Relaxed point defects in ZnIn2SnO6 (R3)

Each is one defect in a periodic cell, named by the atoms that it adds and removes. Nearby atoms may have rearranged, and its site needn't be the most stable one. Unless it was free, the lattice is the bulk crystal's, which may come from another functional.

Ni in place of one Sn atom (In12NiO36Sn5Zn6, charge -2, atomic moments summing to 2 μB), loosely relaxed in r2SCAN:
60
Lattice="-2.6992 7.7919 -4.7756 -5.3984 6.2335 4.7756 5.3984 6.2335 4.7756" pbc="T T T"
Zn -2.7 7.795 -4.76
O -3.454 9.25 -3.107
Sn -2.703 10.911 -2.188
In -2.69 7.789 -1.591
O -1.594 6.168 -0.796
O 0.758 7.634 -0.779
O -1.867 9.564 -0.786
O 1.111 10.835 -0.756
O -4.308 10.898 -0.798
O -1.938 12.289 -0.756
Zn -2.694 13.999 0.015
Zn -0.027 9.318 0.059
Zn -5.356 9.364 0.052
In 2.705 10.902 0.844
In -0.053 6.275 0.869
In -2.726 10.839 0.865
O -1.042 4.567 1.626
O -3.392 6.117 1.587
O -0.906 8.023 1.591
O -3.812 9.228 1.59
O -0.745 10.838 1.624
O 1.799 12.649 1.644
O -1.059 13.931 1.646
O 1.803 3.279 1.656
O 1.942 6.142 1.661
O 1.643 9.266 1.657
O -6.143 10.815 1.655
O -3.579 12.625 1.672
O -6.439 13.939 1.652
O -3.451 15.501 1.656
Ni -2.704 7.792 2.562
Sn 2.694 7.802 2.597
Sn -5.394 12.461 2.589
Sn -0.004 12.451 2.594
Sn -2.693 17.141 2.59
In -2.698 4.788 3.139
In -0.106 9.29 3.145
In 2.697 4.655 3.165
In -5.308 9.302 3.156
In -2.697 14.033 3.171
O 3.519 6.429 4.016
O -1.781 6.459 3.995
O -4.315 7.667 3.992
O 1.114 7.745 4.015
O 3.477 9.196 4.005
O -2.01 9.259 3.993
O -4.573 11.129 4.021
O 0.811 11.077 3.977
O -1.578 12.438 4.027
O 0.743 13.866 3.977
O -1.838 15.789 4.009
O -1.951 18.534 4.011
Zn -2.701 10.929 4.794
Zn 2.673 10.919 4.807
In -2.699 7.793 5.461
In 2.701 7.8 5.616
In 0.067 12.487 5.647
O 1.8 9.525 6.43
O -0.927 14.194 6.418
O -1.045 10.838 6.453

Ni in place of one Sn atom (In12NiO36Sn5Zn6), relaxed in r2SCAN:
60
Lattice="-2.6992 7.7919 -4.7756 -5.3984 6.2335 4.7756 5.3984 6.2335 4.7756" pbc="T T T"
Zn -2.685 7.778 -4.752
O -3.414 9.259 -3.153
Sn -2.701 10.918 -2.186
In -2.698 7.793 -1.588
O -1.609 6.158 -0.787
O 0.716 7.644 -0.757
O -1.851 9.565 -0.784
O -4.3 10.856 -0.766
O 1.115 10.874 -0.792
O -1.962 12.309 -0.763
Zn 0.005 9.389 0.004
Zn -2.679 14.031 0.021
In 2.702 10.905 0.829
In -0.094 6.285 0.877
In -2.714 10.825 0.872
O 1.801 3.307 1.637
O -1.077 4.568 1.637
O 1.908 6.154 1.65
O 1.598 9.252 1.626
O -6.106 10.788 1.617
O -0.73 10.816 1.631
O -3.603 12.634 1.636
O -6.455 13.92 1.638
O -1.054 13.946 1.645
O -3.438 15.492 1.63
O -3.366 6.306 1.736
O -1.084 7.963 1.735
O -3.653 9.112 1.731
O 1.804 12.642 1.653
Sn 2.695 7.803 2.565
Sn -5.405 12.448 2.589
Sn -0.006 12.463 2.587
Sn -2.696 17.157 2.562
Ni -2.701 7.794 2.73
In -5.328 9.308 3.14
In -2.693 4.749 3.151
In 2.69 4.69 3.161
In -0.072 9.319 3.154
In -2.714 14.015 3.169
O -1.847 6.539 3.941
O -4.21 7.684 3.939
O -2.042 9.162 3.943
O 3.558 6.451 3.984
O 1.119 7.757 4.003
O 3.486 9.184 3.972
O -4.583 11.12 4.009
O 0.832 11.105 4.013
O -1.59 12.41 4.006
O 0.74 13.881 3.99
O -1.881 15.796 3.98
O -1.942 18.543 3.993
Zn -2.73 10.932 4.803
Zn 2.707 10.868 4.754
Zn -0.035 15.584 4.761
In -2.704 7.792 5.588
In 2.712 7.804 5.602
In 0.081 12.506 5.646
O 1.808 9.578 6.398
O -1.054 10.837 6.392
O -0.914 14.225 6.384

Ni in place of one Sn atom (In12NiO36Sn5Zn6, charge +2), loosely relaxed in r2SCAN:
60
Lattice="-2.6992 7.7919 -4.7756 -5.3984 6.2335 4.7756 5.3984 6.2335 4.7756" pbc="T T T"
O -3.386 9.263 -3.132
Sn -2.713 10.918 -2.14
In -2.713 7.792 -1.596
O -1.585 6.186 -0.775
O -4.313 10.889 -0.754
O 1.124 10.909 -0.817
O 0.693 7.643 -0.742
O -1.844 9.538 -0.727
O -1.949 12.305 -0.734
Zn 0.058 9.448 -0.068
Zn 2.7 13.976 0.019
Zn -2.514 14.011 0.15
In 0.019 6.111 0.767
In 2.692 10.892 0.819
In -2.724 10.847 0.897
O -1.092 4.519 1.594
O 1.93 6.163 1.64
O 1.514 9.246 1.631
O -6.123 10.811 1.6
O 1.807 12.636 1.643
O -3.6 12.685 1.595
O -6.43 13.953 1.571
O -3.468 15.478 1.594
O 1.755 3.382 1.664
O -3.691 9.118 1.747
O -0.754 10.733 1.691
O -1.039 13.96 1.653
O -3.483 6.353 1.824
O -1.048 7.388 2.318
Sn -5.408 12.475 2.532
Sn -2.706 17.157 2.534
Sn 2.67 7.822 2.554
Sn -0.005 12.457 2.574
Ni -2.861 7.833 2.782
In -2.728 4.685 3.032
In -5.388 9.335 3.12
In 2.696 4.73 3.16
In -2.722 14.015 3.193
In -0.039 9.368 3.287
O -1.523 6.65 3.502
O -4.533 11.12 3.927
O 3.573 6.478 3.971
O -4.231 7.722 4.011
O 1.133 7.766 4.029
O -2.067 9.145 3.967
O 3.465 9.2 3.952
O 0.846 11.15 4.034
O -1.59 12.41 3.98
O 0.729 13.89 3.982
O -1.909 15.806 3.962
O -1.919 18.546 3.966
Zn 2.711 10.874 4.69
Zn -0.062 15.59 4.73
Zn -2.69 10.944 4.782
In 2.76 7.814 5.599
In 0.021 12.532 5.632
In -2.747 7.912 5.692
O 1.78 9.566 6.343
O -1.076 10.819 6.351
O -0.948 14.265 6.361

Ni in place of one Sn atom (In12NiO36Sn5Zn6, charge +4), loosely relaxed in r2SCAN:
60
Lattice="-2.6992 7.7919 -4.7756 -5.3984 6.2335 4.7756 5.3984 6.2335 4.7756" pbc="T T T"
Zn -2.69 7.755 -4.733
O -3.378 9.25 -3.151
Sn -2.711 10.914 -2.167
In -2.698 7.791 -1.594
O -1.586 6.167 -0.776
O -4.304 10.868 -0.758
O 1.129 10.904 -0.82
O 0.68 7.639 -0.741
O -1.832 9.552 -0.732
O -1.968 12.316 -0.733
Zn 0.062 9.445 -0.053
Zn -2.539 14.014 0.178
In 0.015 6.111 0.768
In 2.682 10.895 0.824
In -2.711 10.864 0.889
O -1.1 4.518 1.585
O 1.936 6.149 1.626
O 1.499 9.241 1.627
O -6.12 10.8 1.589
O 1.812 12.645 1.645
O -3.593 12.693 1.59
O -6.433 13.953 1.567
O -3.456 15.466 1.583
O 1.764 3.391 1.658
O -0.753 10.727 1.696
O -1.037 13.962 1.671
O -3.497 6.375 1.846
O -3.675 9.126 1.755
O -1.048 7.381 2.329
Sn 2.66 7.815 2.531
Sn -5.408 12.471 2.513
Sn -2.702 17.153 2.524
Sn 0.003 12.451 2.574
Ni -2.867 7.854 2.776
In -2.716 4.68 3.042
In -5.401 9.337 3.131
In 2.697 4.724 3.169
In -2.725 14.017 3.208
In -0.039 9.361 3.294
O -1.538 6.656 3.503
O 3.442 9.195 3.94
O -4.52 11.121 3.908
O 3.587 6.485 3.958
O -4.233 7.738 4.01
O 1.134 7.736 4.03
O -2.071 9.143 3.967
O 0.851 11.152 4.038
O -1.587 12.406 3.986
O 0.737 13.905 3.998
O -1.905 15.818 3.964
O -1.921 18.564 3.954
Zn 2.71 10.866 4.698
Zn -0.073 15.604 4.748
Zn -2.693 10.936 4.799
In 2.758 7.81 5.603
In 0.008 12.516 5.635
In -2.744 7.909 5.696
O 1.786 9.579 6.328
O -1.081 10.811 6.341
O -0.94 14.271 6.352

Ni in place of one Sn atom (In12NiO36Sn5Zn6, charge -4, atomic moments summing to 2 μB), loosely relaxed in r2SCAN:
60
Lattice="-2.6992 7.7919 -4.7756 -5.3984 6.2335 4.7756 5.3984 6.2335 4.7756" pbc="T T T"
Zn -2.702 7.789 -4.748
O -3.439 9.245 -3.116
Sn -2.7 10.912 -2.192
In -2.69 7.789 -1.586
O -1.596 6.161 -0.797
O 0.748 7.635 -0.772
O -1.864 9.563 -0.782
O 1.11 10.831 -0.757
O -4.309 10.893 -0.796
O -1.944 12.289 -0.753
Zn -2.686 14.001 0.037
Zn -0.026 9.324 0.067
Zn -5.354 9.362 0.06
In 2.707 10.9 0.849
In -0.058 6.277 0.875
In -2.728 10.836 0.872
O 1.809 3.28 1.65
O -1.047 4.565 1.622
O -3.379 6.128 1.582
O -0.921 8.025 1.595
O -3.809 9.213 1.589
O 1.626 9.261 1.646
O -6.129 10.807 1.648
O -0.745 10.822 1.621
O 1.807 12.661 1.64
O -6.438 13.942 1.646
O -1.068 13.934 1.639
O 1.937 6.128 1.657
O -3.573 12.629 1.671
O -3.455 15.491 1.652
Ni -2.703 7.795 2.559
Sn 2.691 7.8 2.587
Sn -5.392 12.461 2.583
Sn -0.007 12.451 2.584
Sn -2.694 17.142 2.578
In -2.699 4.792 3.144
In 2.699 4.656 3.176
In -5.309 9.3 3.161
In -0.108 9.288 3.155
In -2.697 14.034 3.184
O 3.526 6.434 4.016
O -1.768 6.459 3.994
O -4.314 7.654 3.98
O 1.108 7.741 4.016
O 3.474 9.201 4.002
O -2.024 9.262 3.987
O -4.571 11.127 4.022
O 0.814 11.078 3.978
O -1.582 12.431 4.029
O 0.74 13.87 3.979
O -1.83 15.794 4.007
O -1.951 18.54 4.009
Zn -2.705 10.934 4.811
Zn 2.671 10.918 4.811
In -2.698 7.791 5.459
In 2.703 7.804 5.621
In 0.07 12.49 5.653
O 1.809 9.546 6.422
O -1.051 10.842 6.442
O -0.922 14.208 6.409

Ni in place of one Sn atom (In12NiO36Sn5Zn6, charge -3, atomic moments summing to 1 μB), loosely relaxed in r2SCAN:
60
Lattice="-2.6992 7.7919 -4.7756 -5.3984 6.2335 4.7756 5.3984 6.2335 4.7756" pbc="T T T"
O -3.506 9.233 -3.016
Sn -2.704 10.914 -2.203
In -2.682 7.791 -1.502
O -1.575 6.119 -0.806
O -1.833 9.601 -0.777
O -4.304 10.941 -0.817
O -1.926 12.3 -0.769
O 1.127 10.842 -0.732
Zn 0.025 9.317 0.038
Zn -5.367 9.412 0.004
Zn -2.654 13.994 0.046
Zn 2.644 13.984 0.109
In 0.02 6.206 0.818
In -2.729 10.884 0.829
In 2.717 10.905 0.86
O -3.455 6.052 1.509
O -0.71 8.014 1.536
O -3.898 9.274 1.49
O -1.041 4.584 1.62
Ni -2.614 7.808 1.576
O -6.14 10.808 1.648
O -0.767 10.83 1.626
O -1.07 13.921 1.626
O 1.796 3.287 1.652
O 1.978 6.143 1.652
O 1.673 9.284 1.68
O -3.562 12.606 1.701
O 1.803 12.655 1.657
O -6.451 13.955 1.689
O -3.462 15.518 1.671
Sn 2.698 7.809 2.617
Sn -0.009 12.443 2.582
Sn -5.401 12.463 2.555
Sn -2.687 17.141 2.59
In -2.703 4.867 3.137
In -5.264 9.253 3.15
In -2.703 14.05 3.149
In 2.7 4.638 3.162
In -0.14 9.276 3.166
O 3.482 6.414 4.041
O 1.115 7.754 4.019
O 3.486 9.187 4.022
O -4.556 11.111 3.985
O 0.799 11.075 3.956
O -1.595 12.454 4.011
O -4.628 13.847 3.982
O 0.696 13.87 3.959
O -1.836 15.79 4.008
O -1.944 18.528 4.019
O -1.725 6.376 4.11
O -4.463 7.658 4.146
O -1.964 9.35 4.087
Zn 2.654 10.891 4.784
Zn -2.706 10.958 4.818
In -2.712 7.794 5.324
In 2.7 7.808 5.629
In -0.002 12.483 5.615
O 1.806 9.53 6.436
O -0.934 14.184 6.43
O -1.037 10.856 6.5

Ni in place of one Sn atom (In12NiO36Sn5Zn6, charge -1, atomic moments summing to 1 μB), loosely relaxed in r2SCAN:
60
Lattice="-2.6992 7.7919 -4.7756 -5.3984 6.2335 4.7756 5.3984 6.2335 4.7756" pbc="T T T"
O -3.42 9.253 -3.151
Sn -2.692 10.915 -2.197
In -2.699 7.79 -1.592
O -1.608 6.164 -0.781
O 0.728 7.644 -0.753
O -1.854 9.561 -0.794
O -4.294 10.875 -0.806
O 1.121 10.858 -0.776
O -1.931 12.286 -0.763
Zn -5.367 9.362 0.038
Zn -0.019 9.365 0.032
Zn -8.08 14.028 0.012
Zn -2.674 13.997 0.034
In 2.696 10.902 0.834
In -0.083 6.285 0.882
In -2.726 10.84 0.863
O 1.816 3.284 1.623
O -1.061 4.565 1.622
O -3.8 9.224 1.604
O 1.604 9.248 1.638
O -6.15 10.819 1.641
O -0.737 10.815 1.63
O -1.057 13.938 1.649
O 1.913 6.146 1.665
O -3.362 6.269 1.697
O -1.046 7.975 1.688
O -3.582 12.624 1.69
O 1.795 12.64 1.653
O -6.456 13.929 1.651
O -3.434 15.508 1.659
Sn 2.69 7.796 2.584
Sn -5.402 12.455 2.595
Sn -0.009 12.451 2.593
Sn -2.678 17.154 2.58
Ni -2.718 7.797 2.664
In -5.318 9.311 3.127
In 2.705 4.67 3.152
In -2.677 4.777 3.164
In -0.086 9.297 3.152
In -2.703 14.026 3.187
O -4.233 7.672 3.924
O -2.057 9.169 3.908
O 3.548 6.436 3.999
O 1.119 7.75 4.017
O 3.491 9.179 3.983
O -4.59 11.122 4.025
O 0.827 11.084 4.008
O -1.588 12.406 4.018
O 0.739 13.862 3.981
O -1.841 15.796 4
O -1.944 18.549 3.995
O -1.784 6.441 4.05
Zn -2.73 10.914 4.787
Zn 2.707 10.877 4.774
In -2.681 7.765 5.529
In 2.709 7.803 5.613
In 0.083 12.499 5.649
O 1.817 9.576 6.405
O -1.044 10.828 6.403
O -0.933 14.198 6.399

Ni in place of one Sn atom (In12NiO36Sn5Zn6, charge +1, atomic moments summing to 0.9 μB), relaxed in r2SCAN:
60
Lattice="-2.6992 7.7919 -4.7756 -5.3984 6.2335 4.7756 5.3984 6.2335 4.7756" pbc="T T T"
Zn -2.692 7.767 -4.75
O -3.413 9.255 -3.156
Sn -2.702 10.91 -2.189
In -2.699 7.787 -1.595
O -1.615 6.154 -0.769
O 0.706 7.637 -0.753
O -1.849 9.553 -0.768
O -4.293 10.836 -0.754
O 1.119 10.875 -0.8
O -1.969 12.307 -0.769
Zn 0.02 9.4 -0.015
Zn -2.678 14.03 0.027
In 2.698 10.9 0.826
In -0.075 6.256 0.863
In -2.704 10.846 0.868
O 1.799 3.298 1.638
O -1.089 4.564 1.638
O 1.913 6.144 1.638
O 1.58 9.246 1.617
O -6.11 10.779 1.617
O -0.729 10.802 1.636
O -3.611 12.637 1.63
O 1.802 12.639 1.649
O -6.464 13.91 1.634
O -1.059 13.941 1.638
O -3.439 15.481 1.623
O -3.385 6.318 1.762
O -1.1 7.926 1.77
O -3.626 9.108 1.76
Sn -2.696 17.151 2.548
Sn 2.686 7.798 2.551
Sn -5.41 12.442 2.585
Sn -0.007 12.463 2.58
Ni -2.704 7.78 2.715
In -5.348 9.301 3.148
In -2.685 4.718 3.173
In 2.688 4.69 3.159
In -0.061 9.336 3.169
In -2.721 14.009 3.167
O -1.854 6.526 3.94
O -4.209 7.68 3.936
O -2.04 9.148 3.94
O 3.557 6.454 3.977
O 1.108 7.749 3.988
O 3.47 9.177 3.966
O -4.58 11.106 3.997
O 0.838 11.115 4.022
O -1.593 12.402 3.994
O 0.743 13.881 4
O -1.885 15.794 3.975
O -1.945 18.543 3.979
Zn -0.054 15.581 4.75
Zn -2.73 10.925 4.804
Zn 2.709 10.85 4.759
In -2.708 7.782 5.594
In 2.71 7.797 5.596
In 0.046 12.497 5.633
O 1.813 9.58 6.393
O -1.064 10.823 6.377
O -0.912 14.229 6.379

Ni in place of one Sn atom (In12NiO36Sn5Zn6, charge +3, atomic moments summing to 2.8 μB), loosely relaxed in r2SCAN:
60
Lattice="-2.6992 7.7919 -4.7756 -5.3984 6.2335 4.7756 5.3984 6.2335 4.7756" pbc="T T T"
O -3.383 9.257 -3.15
Sn -2.687 10.912 -2.18
In -2.701 7.799 -1.608
O -4.288 10.881 -0.773
O 1.145 10.907 -0.81
O -1.919 12.303 -0.753
O -1.592 6.197 -0.744
O 0.69 7.631 -0.724
O -1.839 9.546 -0.736
Zn 0.062 9.447 -0.088
Zn 2.69 13.98 0.035
Zn -2.494 14.015 0.159
In 0.007 6.128 0.794
In -2.698 10.926 0.838
In 2.693 10.888 0.822
O 1.791 3.356 1.634
O -1.087 4.526 1.594
O 1.934 6.157 1.632
O -3.734 9.19 1.619
O 1.504 9.236 1.633
O -6.134 10.81 1.621
O 1.807 12.64 1.641
O -3.598 12.697 1.613
O -6.426 13.951 1.58
O -3.452 15.495 1.595
O -0.764 10.725 1.683
O -1.038 13.965 1.656
O -3.477 6.409 1.786
O -1.145 7.252 2.541
Sn -5.409 12.473 2.544
Sn -2.686 17.161 2.539
Sn 2.666 7.821 2.555
Ni -2.926 7.927 2.624
Sn -0.006 12.444 2.569
In -2.7 4.696 3.073
In 2.721 4.715 3.144
In -5.421 9.341 3.159
In -2.726 14.028 3.207
In -0.047 9.364 3.285
O -1.473 6.473 3.739
O -2.119 9.165 3.869
O -4.545 11.106 3.934
O 3.566 6.479 3.971
O -4.242 7.699 4.003
O 1.132 7.773 4.029
O 3.44 9.203 3.96
O 0.838 11.147 4.031
O -1.597 12.407 3.974
O 0.735 13.887 3.985
O -1.882 15.81 3.969
O -1.912 18.568 3.954
Zn 2.705 10.878 4.689
Zn -0.036 15.606 4.74
Zn -2.71 10.943 4.79
In 2.757 7.831 5.606
In -2.715 7.87 5.62
In -0.023 12.516 5.615
O -1.072 10.806 6.338
O 1.799 9.601 6.35
O -0.926 14.264 6.387
